Relaxed structures from a DFT study of Cl substituting for Al at the Σ5 (310)[001] symmetric tilt grain boundary in CsCl-type RhAl

They can include metastable forms and reference structures, such as a clean host or a free molecule. Learned potentials proposed many of the starting structures, and made any amorphous part.

A periodic cell (Al77ClRh78), relaxed in r2SCAN with the first 24 atoms held:
156
Lattice="8.9356 0 0 0 9.419 0 0 0 25.4271" pbc="T T T"
Rh 0 4.357 0
Rh 2.979 4.357 0
Rh 5.957 4.357 0
Al 1.489 8.92 0
Al 4.468 8.92 0
Al 7.446 8.92 0
Rh 0 1.324 1.293
Rh 2.979 1.324 1.293
Rh 5.957 1.324 1.293
Al 1.489 6.071 1.302
Al 4.468 6.071 1.302
Al 7.446 6.071 1.302
Al 1.489 3.238 1.938
Al 4.468 3.238 1.938
Al 7.446 3.238 1.938
Al 1.489 3.238 23.49
Al 4.468 3.238 23.49
Al 7.446 3.238 23.49
Rh 0 1.324 24.134
Rh 2.979 1.324 24.134
Rh 5.957 1.324 24.134
Al 1.489 6.071 24.125
Al 4.468 6.071 24.125
Al 7.446 6.071 24.125
Rh 2.978 7.962 2.074
Rh 5.957 7.961 2.07
Rh 8.935 7.962 2.075
Al 1.489 0.446 3.055
Al 4.467 0.446 3.054
Al 7.447 0.446 3.054
Rh -0.001 5.102 3.052
Rh 2.978 5.102 3.052
Rh 5.957 5.102 3.054
Rh 0 2.352 4.018
Rh 2.978 2.352 4.018
Rh 5.957 2.351 4.021
Al 1.489 7.06 3.964
Al 4.467 7.059 3.963
Al 7.446 7.059 3.963
Al 1.489 4.203 4.945
Al 4.467 4.203 4.945
Al 7.446 4.202 4.945
Rh -0.001 8.935 4.948
Rh 2.978 8.935 4.947
Rh 5.957 8.932 4.944
Rh 2.978 6.11 5.845
Rh 8.934 6.11 5.845
Al 1.489 1.416 5.872
Al 4.465 1.414 5.873
Al 7.448 1.414 5.873
Rh 5.957 6.111 5.851
Rh 2.979 3.303 6.847
Rh 8.935 3.303 6.848
Al 1.489 7.998 6.831
Al 4.466 7.997 6.83
Al 7.447 7.997 6.83
Rh 5.957 3.304 6.851
Rh 0.005 0.473 7.744
Rh 2.972 0.472 7.743
Rh 5.957 0.475 7.744
Al 1.488 5.211 7.753
Al 4.468 5.211 7.755
Al 7.445 5.211 7.756
Al 1.489 2.36 8.736
Al 4.476 2.353 8.733
Al 7.436 2.352 8.734
Rh 0.001 7.061 8.675
Rh 2.975 7.061 8.675
Rh 5.956 7.059 8.684
Rh 2.982 4.323 9.644
Rh 8.931 4.322 9.645
Al 4.474 8.957 9.646
Al 7.437 8.957 9.645
Rh 5.956 4.314 9.656
Al 1.489 8.947 9.688
Rh 3.035 1.443 10.538
Rh 8.879 1.442 10.541
Rh 5.956 1.447 10.636
Al 1.488 6.211 10.77
Al 4.453 6.182 10.759
Al 7.458 6.181 10.76
Al 4.472 3.342 11.412
Al 7.439 3.342 11.412
Al 1.49 3.44 11.386
Rh 3.017 8.075 11.439
Rh 5.955 8.076 11.42
Rh 8.894 8.074 11.438
Al 4.505 0.47 12.714
Al 7.409 0.469 12.714
Cl 1.488 1.477 12.716
Rh 2.985 5.065 12.715
Rh 5.956 5.098 12.716
Rh 8.928 5.064 12.715
Al 4.474 3.343 14.018
Al 7.442 3.344 14.018
Al 1.49 3.441 14.043
Rh 3.021 8.073 13.988
Rh 5.959 8.076 14.007
Rh 8.898 8.073 13.987
Al 1.49 6.212 14.66
Al 4.457 6.182 14.67
Al 7.461 6.183 14.67
Rh 5.959 1.448 14.792
Rh 3.036 1.443 14.887
Rh 8.881 1.443 14.888
Al 1.491 8.946 15.739
Rh 2.983 4.322 15.784
Rh 5.958 4.314 15.774
Rh 8.933 4.322 15.785
Al 4.478 8.957 15.781
Al 7.44 8.956 15.781
Al 1.49 2.361 16.693
Al 4.478 2.353 16.694
Al 7.439 2.353 16.695
Rh 5.959 7.06 16.745
Rh 0.004 7.062 16.753
Rh 2.978 7.062 16.753
Rh 0.007 0.473 17.683
Rh 2.974 0.473 17.683
Rh 5.958 0.476 17.684
Al 1.49 5.212 17.675
Al 4.469 5.212 17.673
Al 7.447 5.212 17.673
Rh 0.001 3.304 18.58
Rh 2.98 3.304 18.58
Rh 5.958 3.304 18.577
Al 1.49 7.999 18.596
Al 4.468 7.998 18.597
Al 7.449 7.998 18.597
Al 1.49 1.416 19.555
Al 4.466 1.415 19.555
Al 7.449 1.415 19.555
Rh 0 6.111 19.583
Rh 2.979 6.111 19.583
Rh 5.957 6.112 19.577
Al 1.49 4.203 20.483
Al 4.468 4.203 20.483
Al 7.447 4.203 20.483
Rh 0 8.935 20.48
Rh 2.979 8.935 20.48
Rh 5.957 8.932 20.484
Rh 0 2.352 21.409
Rh 2.979 2.352 21.409
Rh 5.957 2.351 21.406
Al 1.49 7.059 21.463
Al 4.468 7.059 21.464
Al 7.447 7.059 21.464
Al 1.49 0.448 22.372
Al 4.467 0.447 22.373
Al 7.448 0.447 22.373
Rh 0 5.103 22.375
Rh 2.979 5.103 22.375
Rh 5.957 5.103 22.373
Rh 0.001 7.962 23.352
Rh 2.979 7.962 23.352
Rh 5.958 7.962 23.357

A periodic cell (Al77ClRh78), relaxed in r2SCAN with the first 24 atoms held:
156
Lattice="8.9356 0 0 0 9.419 0 0 0 25.4271" pbc="T T T"
Rh 0 4.357 0
Rh 2.979 4.357 0
Rh 5.957 4.357 0
Al 1.489 8.92 0
Al 4.468 8.92 0
Al 7.446 8.92 0
Rh 0 1.324 1.293
Rh 2.979 1.324 1.293
Rh 5.957 1.324 1.293
Al 1.489 6.071 1.302
Al 4.468 6.071 1.302
Al 7.446 6.071 1.302
Al 1.489 3.238 1.938
Al 4.468 3.238 1.938
Al 7.446 3.238 1.938
Al 1.489 3.238 23.49
Al 4.468 3.238 23.49
Al 7.446 3.238 23.49
Rh 0 1.324 24.134
Rh 2.979 1.324 24.134
Rh 5.957 1.324 24.134
Al 1.489 6.071 24.125
Al 4.468 6.071 24.125
Al 7.446 6.071 24.125
Rh 0 7.969 2.071
Rh 2.98 7.969 2.071
Rh 5.958 7.969 2.073
Rh -0.001 5.117 3.049
Rh 2.979 5.117 3.049
Al 1.489 0.458 3.056
Al 4.467 0.458 3.057
Al 7.447 0.458 3.057
Rh 5.957 5.118 3.053
Rh 2.979 2.374 4.004
Rh 5.956 2.377 4.011
Rh 8.934 2.374 4.004
Al 1.489 7.08 3.964
Al 4.466 7.08 3.966
Al 7.447 7.08 3.966
Al 1.488 4.233 4.943
Al 4.466 4.234 4.946
Al 7.447 4.234 4.946
Rh 0 8.962 4.947
Rh 2.977 8.962 4.946
Rh 5.957 8.964 4.949
Rh 0.003 6.142 5.844
Rh 2.974 6.142 5.844
Rh 5.957 6.146 5.849
Al 1.488 1.456 5.857
Al 4.468 1.459 5.86
Al 7.445 1.459 5.86
Rh 0.003 3.344 6.822
Rh 2.974 3.343 6.821
Rh 5.956 3.346 6.847
Al 1.488 8.035 6.836
Al 4.46 8.034 6.833
Al 7.452 8.034 6.834
Rh 2.983 0.546 7.729
Rh 5.956 0.535 7.739
Rh 8.929 0.547 7.729
Al 1.488 5.273 7.802
Al 4.461 5.255 7.758
Al 7.452 5.255 7.758
Al 1.488 2.415 8.738
Al 4.458 2.418 8.74
Al 7.454 2.419 8.74
Rh 3.007 7.141 8.664
Rh 5.956 7.111 8.674
Rh 8.905 7.141 8.664
Rh 3.011 4.317 9.614
Rh 8.901 4.318 9.615
Al 4.486 9.036 9.62
Al 7.425 9.036 9.621
Al 1.488 9.057 9.57
Rh 5.956 4.355 9.652
Rh 2.992 1.502 10.638
Rh 5.955 1.509 10.635
Rh 8.919 1.502 10.637
Al 4.475 6.209 10.744
Al 7.436 6.21 10.745
Al 1.488 3.378 11.379
Al 4.456 3.407 11.412
Al 7.454 3.406 11.412
Rh 5.954 8.126 11.399
Rh 0.009 8.223 11.37
Rh 2.966 8.222 11.369
Cl 1.488 6.407 11.475
Al 1.489 0.515 12.744
Al 4.457 0.466 12.715
Al 7.456 0.467 12.715
Rh 5.956 5.074 12.736
Rh 2.984 4.918 12.923
Rh 8.928 4.918 12.921
Al 1.49 3.228 14.048
Al 4.489 3.272 14.032
Al 7.428 3.272 14.032
Rh 2.99 8.009 14.025
Rh 5.959 8.036 14
Rh 8.927 8.009 14.025
Al 4.487 6.117 14.704
Al 7.428 6.117 14.704
Rh 2.986 1.375 14.809
Rh 5.958 1.388 14.803
Rh 8.931 1.374 14.809
Al 1.49 6.119 14.789
Rh 2.983 4.232 15.815
Rh 5.958 4.242 15.801
Rh 8.933 4.233 15.815
Al 1.491 8.907 15.773
Al 4.473 8.903 15.778
Al 7.443 8.903 15.778
Al 1.49 2.293 16.705
Al 4.47 2.295 16.702
Al 7.446 2.295 16.702
Rh 2.984 7.014 16.762
Rh 5.958 7.01 16.756
Rh 8.933 7.015 16.762
Rh 0 0.429 17.682
Rh 2.98 0.429 17.683
Rh 5.958 0.429 17.682
Al 1.49 5.158 17.685
Al 4.468 5.161 17.682
Al 7.448 5.16 17.682
Rh 0 3.26 18.589
Rh 2.98 3.26 18.589
Rh 5.958 3.26 18.589
Al 1.49 7.96 18.607
Al 4.471 7.959 18.61
Al 7.445 7.959 18.61
Al 1.49 1.382 19.563
Al 4.467 1.382 19.563
Al 7.447 1.382 19.563
Rh 0 6.078 19.582
Rh 2.979 6.078 19.582
Rh 5.957 6.076 19.583
Al 1.489 4.173 20.489
Al 4.467 4.174 20.489
Al 7.448 4.174 20.489
Rh 0 8.907 20.484
Rh 2.979 8.907 20.484
Rh 5.958 8.908 20.486
Rh 0 2.33 21.411
Rh 2.978 2.33 21.411
Rh 5.957 2.329 21.411
Al 1.489 7.038 21.466
Al 4.468 7.038 21.467
Al 7.446 7.038 21.467
Al 1.489 0.434 22.379
Al 4.467 0.434 22.379
Al 7.447 0.434 22.379
Rh 0 5.09 22.376
Rh 2.979 5.09 22.377
Rh 5.957 5.089 22.377
Rh 2.977 7.955 23.353
Rh 5.956 7.954 23.355
Rh 8.935 7.954 23.353

A periodic cell (Al77ClRh78), relaxed in r2SCAN with the first 24 atoms held:
156
Lattice="8.9356 0 0 0 9.419 0 0 0 25.4271" pbc="T T T"
Rh 0 4.357 0
Rh 2.979 4.357 0
Rh 5.957 4.357 0
Al 1.489 8.92 0
Al 4.468 8.92 0
Al 7.446 8.92 0
Rh 0 1.324 1.293
Rh 2.979 1.324 1.293
Rh 5.957 1.324 1.293
Al 1.489 6.071 1.302
Al 4.468 6.071 1.302
Al 7.446 6.071 1.302
Al 1.489 3.238 1.938
Al 4.468 3.238 1.938
Al 7.446 3.238 1.938
Al 1.489 3.238 23.49
Al 4.468 3.238 23.49
Al 7.446 3.238 23.49
Rh 0 1.324 24.134
Rh 2.979 1.324 24.134
Rh 5.957 1.324 24.134
Al 1.489 6.071 24.125
Al 4.468 6.071 24.125
Al 7.446 6.071 24.125
Rh 2.981 7.963 2.064
Rh 5.957 7.964 2.073
Rh 8.934 7.963 2.064
Al 1.489 0.451 3.05
Al 4.47 0.454 3.054
Al 7.444 0.454 3.054
Rh -0.001 5.108 3.056
Rh 2.978 5.108 3.055
Rh 5.957 5.106 3.055
Rh 0 2.363 4.018
Rh 2.978 2.363 4.018
Rh 5.957 2.362 4.022
Al 1.489 7.065 3.96
Al 4.468 7.064 3.965
Al 7.445 7.064 3.965
Rh 2.98 8.94 4.923
Rh 5.956 8.945 4.946
Rh 8.933 8.939 4.923
Al 1.489 4.216 4.953
Al 4.466 4.213 4.954
Al 7.447 4.213 4.954
Al 1.488 1.43 5.866
Al 4.46 1.43 5.871
Al 7.452 1.43 5.871
Rh 0.001 6.129 5.854
Rh 2.977 6.129 5.853
Rh 5.957 6.12 5.854
Al 1.49 8.033 6.801
Al 4.472 8.012 6.828
Al 7.44 8.012 6.828
Rh 0 3.33 6.855
Rh 2.976 3.331 6.856
Rh 5.956 3.317 6.859
Rh 3.013 0.52 7.695
Rh 5.956 0.5 7.741
Rh 8.9 0.52 7.696
Al 1.488 5.207 7.769
Al 4.465 5.22 7.769
Al 7.447 5.22 7.769
Rh 3.006 7.056 8.671
Rh 5.955 7.071 8.694
Rh 8.907 7.059 8.671
Al 1.488 2.33 8.762
Al 4.459 2.364 8.751
Al 7.453 2.364 8.751
Al 4.512 9.007 9.629
Al 7.399 9.008 9.63
Rh 0.003 4.324 9.675
Rh 2.972 4.323 9.675
Rh 5.955 4.316 9.665
Cl 1.486 8.666 9.813
Rh 5.955 1.456 10.645
Rh 3.018 1.484 10.698
Rh 8.891 1.486 10.699
Al 4.477 6.159 10.805
Al 7.434 6.159 10.805
Al 1.488 6.067 10.916
Al 1.487 3.32 11.428
Al 4.467 3.341 11.421
Al 7.442 3.341 11.421
Rh 3.003 8.104 11.399
Rh 5.955 8.084 11.432
Rh 8.906 8.104 11.4
Al 4.481 0.488 12.741
Al 7.431 0.488 12.741
Rh 5.955 5.033 12.745
Al 1.489 0.517 12.79
Rh 2.983 5.02 12.764
Rh 8.928 5.02 12.765
Al 1.49 3.318 14.037
Al 4.474 3.312 14.035
Al 7.44 3.311 14.034
Rh 2.998 8.054 14.007
Rh 5.957 8.063 14.022
Rh 8.917 8.053 14.006
Al 4.472 6.149 14.68
Al 7.442 6.149 14.68
Al 1.489 6.158 14.668
Rh 2.982 1.43 14.813
Rh 5.958 1.426 14.813
Rh 8.934 1.43 14.813
Rh 2.98 4.287 15.786
Rh 5.957 4.285 15.792
Rh 8.934 4.287 15.786
Al 1.49 8.938 15.766
Al 4.468 8.941 15.782
Al 7.448 8.941 15.782
Al 1.49 2.337 16.7
Al 4.469 2.336 16.702
Al 7.446 2.336 16.702
Rh 0.003 7.043 16.745
Rh 2.977 7.043 16.744
Rh 5.958 7.043 16.75
Rh 0.002 0.46 17.676
Rh 2.977 0.46 17.676
Rh 5.957 0.461 17.68
Al 1.489 5.193 17.673
Al 4.468 5.194 17.675
Al 7.447 5.194 17.675
Rh 0.001 3.288 18.581
Rh 2.979 3.288 18.581
Rh 5.958 3.288 18.585
Al 1.49 7.983 18.597
Al 4.467 7.983 18.598
Al 7.447 7.983 18.598
Al 1.489 1.405 19.56
Al 4.467 1.404 19.56
Al 7.447 1.404 19.56
Rh 0 6.1 19.576
Rh 2.978 6.1 19.576
Rh 5.957 6.099 19.578
Al 1.489 4.193 20.485
Al 4.467 4.193 20.486
Al 7.447 4.193 20.486
Rh 0 8.925 20.477
Rh 2.978 8.925 20.477
Rh 5.957 8.924 20.479
Rh -0.001 2.344 21.409
Rh 2.978 2.344 21.409
Rh 5.956 2.344 21.409
Al 1.489 7.052 21.463
Al 4.467 7.052 21.463
Al 7.446 7.052 21.463
Al 1.489 0.443 22.374
Al 4.467 0.443 22.374
Al 7.446 0.443 22.375
Rh 0 5.1 22.373
Rh 2.978 5.1 22.373
Rh 5.957 5.099 22.373
Rh 2.978 7.959 23.351
Rh 5.956 7.959 23.352
Rh 8.935 7.959 23.351

A periodic cell (Al77ClRh78), relaxed in r2SCAN with the first 24 atoms held:
156
Lattice="8.9356 0 0 0 9.419 0 0 0 25.4271" pbc="T T T"
Rh 0 4.357 0
Rh 2.979 4.357 0
Rh 5.957 4.357 0
Al 1.489 8.92 0
Al 4.468 8.92 0
Al 7.446 8.92 0
Rh 0 1.324 1.293
Rh 2.979 1.324 1.293
Rh 5.957 1.324 1.293
Al 1.489 6.071 1.302
Al 4.468 6.071 1.302
Al 7.446 6.071 1.302
Al 1.489 3.238 1.938
Al 4.468 3.238 1.938
Al 7.446 3.238 1.938
Al 1.489 3.238 23.49
Al 4.468 3.238 23.49
Al 7.446 3.238 23.49
Rh 0 1.324 24.134
Rh 2.979 1.324 24.134
Rh 5.957 1.324 24.134
Al 1.489 6.071 24.125
Al 4.468 6.071 24.125
Al 7.446 6.071 24.125
Rh -0.001 7.963 2.078
Rh 2.978 7.963 2.078
Rh 5.957 7.962 2.071
Al 1.489 0.448 3.057
Al 4.467 0.447 3.056
Al 7.446 0.447 3.055
Rh -0.001 5.107 3.053
Rh 2.978 5.107 3.053
Rh 5.957 5.107 3.056
Rh -0.001 2.355 4.011
Rh 2.978 2.355 4.011
Rh 5.956 2.356 4.015
Al 1.489 7.062 3.97
Al 4.468 7.06 3.971
Al 7.445 7.06 3.971
Al 1.488 4.209 4.941
Al 4.464 4.212 4.943
Al 7.448 4.212 4.943
Rh 5.956 8.934 4.944
Rh 2.978 8.938 4.951
Rh 8.934 8.938 4.951
Al 1.488 1.419 5.871
Al 4.465 1.421 5.865
Al 7.447 1.42 5.865
Rh 0.001 6.116 5.856
Rh 2.975 6.117 5.856
Rh 5.956 6.114 5.864
Rh 0.001 3.308 6.826
Rh 2.976 3.309 6.826
Rh 5.956 3.317 6.835
Al 1.488 8.007 6.84
Al 4.461 7.998 6.839
Al 7.451 7.998 6.839
Rh 2.978 0.486 7.736
Rh 5.956 0.479 7.733
Rh 8.934 0.486 7.736
Al 1.488 5.213 7.776
Al 4.444 5.21 7.78
Al 7.468 5.21 7.78
Al 1.488 2.401 8.739
Al 4.497 2.383 8.702
Al 7.413 2.382 8.702
Rh 0.004 7.075 8.695
Rh 2.972 7.076 8.695
Rh 5.955 7.065 8.688
Rh 2.982 4.306 9.63
Rh 5.955 4.326 9.646
Rh 8.93 4.304 9.63
Al 4.484 8.958 9.645
Al 7.425 8.957 9.646
Al 1.487 8.961 9.652
Rh 3.115 1.443 10.479
Rh 8.795 1.442 10.48
Rh 5.955 1.46 10.647
Al 1.488 6.077 10.834
Al 4.447 6.163 10.761
Al 7.464 6.162 10.762
Al 4.459 3.397 11.396
Al 7.451 3.397 11.396
Rh 2.974 8.091 11.423
Rh 5.954 8.071 11.429
Rh 8.934 8.09 11.424
Cl 1.487 2.232 11.97
Al 4.481 0.482 12.708
Al 7.434 0.482 12.708
Rh 5.957 5.101 12.722
Rh 3.046 5.216 12.805
Rh 8.869 5.217 12.805
Al 1.49 0.192 12.931
Al 1.491 3.459 13.91
Al 4.453 3.343 13.99
Al 7.465 3.344 13.991
Rh 3.024 8.053 14.044
Rh 5.96 8.079 14.013
Rh 8.895 8.052 14.044
Al 4.495 6.148 14.699
Al 7.422 6.148 14.699
Al 1.49 6.172 14.688
Rh 3.003 1.441 14.831
Rh 5.96 1.449 14.793
Rh 8.915 1.441 14.832
Rh 0.008 4.287 15.78
Rh 2.974 4.288 15.779
Rh 5.958 4.284 15.77
Al 1.491 8.961 15.783
Al 4.483 8.972 15.792
Al 7.435 8.972 15.793
Al 1.49 2.348 16.669
Al 4.471 2.346 16.688
Al 7.446 2.346 16.689
Rh 5.959 7.051 16.75
Rh 0 7.055 16.753
Rh 2.982 7.055 16.753
Rh 0.003 0.471 17.688
Rh 2.978 0.471 17.688
Rh 5.958 0.472 17.685
Al 1.49 5.201 17.668
Al 4.467 5.197 17.664
Al 7.45 5.197 17.664
Rh 0.003 3.295 18.576
Rh 2.978 3.295 18.576
Rh 5.958 3.296 18.576
Al 1.49 7.991 18.601
Al 4.468 7.99 18.601
Al 7.449 7.99 18.601
Al 1.49 1.413 19.559
Al 4.467 1.413 19.56
Al 7.449 1.413 19.56
Rh 0 6.105 19.577
Rh 2.979 6.105 19.577
Rh 5.957 6.104 19.575
Al 1.49 4.198 20.481
Al 4.467 4.198 20.48
Al 7.448 4.198 20.48
Rh 0.001 8.929 20.483
Rh 2.979 8.929 20.483
Rh 5.958 8.929 20.482
Rh 0 2.349 21.409
Rh 2.979 2.349 21.409
Rh 5.957 2.349 21.408
Al 1.49 7.053 21.463
Al 4.469 7.054 21.463
Al 7.446 7.054 21.463
Al 1.49 0.445 22.374
Al 4.468 0.445 22.374
Al 7.447 0.445 22.374
Rh 0 5.101 22.373
Rh 2.979 5.101 22.373
Rh 5.957 5.1 22.372
Rh 0 7.96 23.353
Rh 2.978 7.96 23.353
Rh 5.957 7.96 23.353

A slab (Al77ClRh78), relaxed in r2SCAN with the first 24 atoms held:
156
Lattice="8.9356 0 0 0 9.419 0 0 0 38.47" pbc="T T F"
Al 1.491 3.22 15.878
Al 4.47 3.22 15.878
Al 7.448 3.22 15.878
Rh 0.002 1.298 16.538
Rh 2.98 1.298 16.538
Rh 5.959 1.298 16.538
Al 1.491 6.065 16.52
Al 4.47 6.065 16.52
Al 7.448 6.065 16.52
Rh 0.002 4.334 17.822
Rh 2.98 4.334 17.822
Rh 5.959 4.334 17.822
Al 1.491 8.882 17.813
Al 4.47 8.882 17.813
Al 7.448 8.882 17.813
Rh 0.002 1.294 19.109
Rh 2.98 1.294 19.109
Rh 5.959 1.294 19.109
Al 1.491 6.041 19.126
Al 4.47 6.041 19.126
Al 7.448 6.041 19.126
Al 1.491 3.213 19.758
Al 4.47 3.213 19.758
Al 7.448 3.213 19.758
Al 1.451 3.178 6.548
Al 4.508 3.179 6.549
Rh 2.98 1.375 7.341
Rh 5.963 1.345 7.378
Rh 8.932 1.346 7.377
Al 1.475 8.909 8.131
Al 4.484 8.909 8.131
Rh 0.011 4.252 8.244
Rh 2.979 4.25 8.189
Rh 5.949 4.252 8.244
Al 7.448 8.886 8.17
Al 7.448 2.411 9.045
Al 1.477 2.374 9.12
Al 4.483 2.374 9.12
Rh 0.005 7.099 9.138
Rh 2.98 7.11 9.122
Rh 5.956 7.099 9.138
Al 1.486 5.212 9.98
Al 4.474 5.212 9.979
Al 7.448 5.221 10.008
Rh 2.981 0.486 10.089
Rh 5.965 0.48 10.108
Rh 8.931 0.48 10.107
Al 1.494 7.981 10.945
Al 4.467 7.98 10.945
Rh 2.981 3.304 11.003
Rh 5.966 3.299 11.021
Rh 8.932 3.3 11.021
Al 7.448 7.977 10.954
Al 1.488 1.41 11.943
Al 4.472 1.41 11.942
Al 7.448 1.412 11.945
Rh 0.003 6.095 11.981
Rh 2.98 6.092 11.97
Rh 5.958 6.095 11.981
Al 1.491 4.2 12.869
Al 4.469 4.2 12.869
Al 7.448 4.2 12.877
Rh 0.002 8.919 12.866
Rh 2.98 8.921 12.864
Rh 5.957 8.919 12.867
Rh 0.002 2.343 13.824
Rh 2.98 2.341 13.819
Rh 5.957 2.342 13.824
Al 1.494 7.045 13.834
Al 4.466 7.045 13.834
Al 7.448 7.045 13.836
Al 1.49 0.434 14.752
Al 4.471 0.434 14.753
Al 7.448 0.435 14.752
Rh 0.002 5.09 14.783
Rh 2.98 5.088 14.782
Rh 5.958 5.089 14.782
Rh 0.003 7.95 15.736
Rh 5.958 7.95 15.736
Rh 2.981 7.951 15.74
Rh 0.001 7.935 19.903
Rh 2.98 7.934 19.902
Rh 5.958 7.935 19.903
Al 1.49 0.421 20.874
Al 4.47 0.421 20.874
Al 7.448 0.422 20.874
Rh 0.001 5.079 20.885
Rh 2.98 5.079 20.886
Rh 5.959 5.079 20.885
Rh 0.002 2.323 21.837
Rh 2.98 2.322 21.837
Rh 5.958 2.323 21.837
Al 1.491 7.028 21.794
Al 4.47 7.028 21.794
Al 7.448 7.028 21.794
Al 1.491 4.175 22.771
Al 4.47 4.175 22.771
Al 7.448 4.174 22.772
Rh 0.002 8.91 22.781
Rh 2.98 8.91 22.781
Rh 5.959 8.91 22.782
Al 1.49 1.391 23.691
Al 4.47 1.391 23.691
Al 7.448 1.391 23.691
Rh 0.003 6.084 23.694
Rh 2.981 6.085 23.697
Rh 5.959 6.084 23.694
Al 1.491 7.977 24.649
Al 4.47 7.977 24.649
Al 7.448 7.977 24.648
Rh 0.003 3.262 24.661
Rh 2.981 3.262 24.663
Rh 5.958 3.262 24.661
Rh 0.003 0.462 25.596
Rh 2.98 0.461 25.596
Rh 5.958 0.462 25.596
Al 1.492 5.153 25.598
Al 4.469 5.153 25.598
Al 7.448 5.153 25.596
Rh 0.003 7.048 26.512
Rh 5.957 7.048 26.512
Rh 2.98 7.052 26.52
Al 1.496 2.331 26.582
Al 4.465 2.331 26.582
Al 7.448 2.331 26.577
Rh 0.003 4.203 27.448
Rh 5.957 4.203 27.448
Rh 2.98 4.207 27.456
Al 1.497 8.975 27.481
Al 4.464 8.974 27.481
Al 7.448 8.968 27.474
Al 1.494 6.105 28.412
Al 4.466 6.105 28.412
Al 7.448 6.103 28.403
Rh 0.005 1.451 28.512
Rh 2.981 1.451 28.536
Rh 5.956 1.451 28.512
Rh 0.015 8.02 29.266
Rh 2.981 8.026 29.283
Rh 5.946 8.02 29.266
Al 1.496 3.337 29.492
Al 4.464 3.337 29.492
Al 7.448 3.332 29.48
Rh 0.003 5.224 30.186
Rh 2.98 5.249 30.207
Rh 5.956 5.224 30.186
Al 7.449 0.386 30.289
Al 1.472 0.392 30.37
Al 4.49 0.392 30.37
Al 1.459 7.001 31.23
Al 4.502 7.001 31.23
Al 7.448 6.969 31.167
Rh 2.98 8.777 32.009
Rh 6.052 8.804 32.035
Rh 8.846 8.804 32.034
Cl 7.449 9.349 33.906
